Relaxed structures: Si/Si0.6875Ge0.1875Sn0.125 on Si(001)

Each layer is strained to the substrate's lattice, and an alloy is one quasirandom cell.

Bulk Si0.6875Ge0.1875Sn0.125, strained in its (001) plane (6 Ge, 22 Si and 4 Sn atoms), relaxed in r2SCAN+rVV10:
32
Lattice="7.682 0 0 0 7.682 0 0 0 11.4705" pbc="T T T"
Si 3.969 3.836 0.633
Si 7.554 3.854 0.611
Ge 7.663 7.655 0.727
Si 3.865 0.001 0.758
Sn 1.89 3.851 2.093
Si 5.795 3.856 2.1
Si 1.925 7.654 2.144
Si 5.759 7.664 2.136
Si 5.889 1.916 3.419
Si 5.763 5.763 3.504
Si 1.769 1.807 3.559
Si 1.93 5.85 3.643
Sn 3.873 1.985 4.896
Si 3.891 5.714 4.902
Si 7.619 1.875 4.999
Ge 7.639 5.802 5.009
Si 7.587 3.812 6.33
Si 3.955 3.967 6.398
Si 7.618 0.024 6.483
Sn 3.875 7.581 6.572
Sn 1.918 3.856 7.851
Ge 5.785 3.862 7.9
Ge 1.775 7.676 8
Si 5.888 7.68 8.028
Si 5.777 1.91 9.343
Si 5.798 5.787 9.357
Ge 1.914 1.878 9.479
Ge 1.896 5.809 9.495
Si 3.91 1.884 10.791
Si 7.621 1.925 10.792
Si 7.621 5.749 10.786
Si 3.909 5.796 10.79

A superlattice of the two layers (8 Ge, 82 Si and 6 Sn atoms), relaxed in r2SCAN:
96
Lattice="7.682 0 0 0 7.682 0 0 0 33.5017" pbc="T T T"
Si 7.651 0.023 0.641
Si 0.003 3.822 0.599
Si 3.834 3.964 0.708
Si 3.867 7.571 0.749
Si 1.894 3.861 2.014
Si 5.784 3.861 2.007
Si 1.894 7.665 2.014
Si 5.785 7.664 2.065
Si 1.922 1.922 3.358
Si 5.759 1.934 3.373
Si 5.795 5.749 3.412
Si 1.883 5.763 3.396
Si 0.002 1.925 4.728
Si 3.837 1.925 4.731
Si 3.836 5.757 4.726
Si 0.002 5.758 4.788
Si 7.681 0.013 6.108
Si 0.002 3.828 6.113
Si 3.837 3.841 6.096
Si 3.84 7.68 6.09
Si 1.922 0.002 7.46
Si 5.758 0.002 7.46
Si 1.922 3.835 7.46
Si 5.758 3.836 7.461
Si 1.921 1.922 8.819
Si 5.759 1.919 8.824
Si 1.918 5.756 8.814
Si 5.763 5.759 8.819
Si 0.003 1.921 10.184
Si 3.837 1.92 10.172
Si 0.003 5.754 10.183
Si 3.837 5.754 10.172
Si 3.828 0 11.518
Si 3.842 3.833 11.534
Si 0.011 7.678 11.537
Si 7.681 3.837 11.556
Si 1.934 3.832 12.905
Si 5.749 3.831 12.912
Si 1.931 7.681 12.909
Si 5.749 7.68 12.855
Si 5.752 1.882 14.246
Si 5.735 5.787 14.228
Si 1.932 1.917 14.28
Si 1.946 5.753 14.262
Si 7.667 5.763 15.539
Si 3.858 1.893 15.648
Si 7.668 1.901 15.602
Si 3.857 5.774 15.655
Si 7.569 3.863 16.859
Si 3.952 3.828 16.972
Ge 0.017 7.635 17.009
Si 3.831 7.679 17.067
Sn 1.865 3.853 18.407
Si 5.817 3.857 18.377
Si 5.767 7.656 18.398
Si 1.92 7.645 18.472
Si 5.902 1.909 19.692
Si 5.771 5.764 19.788
Si 1.758 1.807 19.869
Si 1.927 5.844 19.963
Sn 3.883 1.986 21.177
Si 3.901 5.715 21.201
Si 7.609 1.871 21.303
Ge 7.632 5.803 21.316
Si 7.582 3.811 22.631
Si 3.962 3.963 22.692
Si 7.613 0.025 22.788
Sn 3.878 7.59 22.872
Sn 1.92 3.856 24.147
Ge 5.786 3.861 24.203
Si 5.891 0.001 24.337
Ge 1.773 7.681 24.303
Si 5.783 1.915 25.649
Si 5.801 5.785 25.659
Ge 1.909 1.884 25.788
Ge 1.89 5.809 25.799
Si 3.915 1.885 27.086
Si 7.616 1.94 27.115
Si 7.614 5.745 27.104
Si 3.913 5.803 27.083
Si 3.976 3.841 28.383
Si 7.554 3.862 28.431
Si 3.877 0.006 28.525
Ge 7.647 7.66 28.509
Sn 1.93 3.86 29.873
Si 5.76 3.866 29.893
Si 1.932 7.661 29.886
Si 5.749 7.672 29.94
Si 5.858 1.936 31.226
Si 1.808 1.8 31.308
Si 5.729 5.763 31.313
Si 1.961 5.878 31.394
Si 7.654 1.902 32.722
Ge 7.667 5.783 32.725
Sn 3.855 1.909 32.756
Si 3.862 5.788 32.759
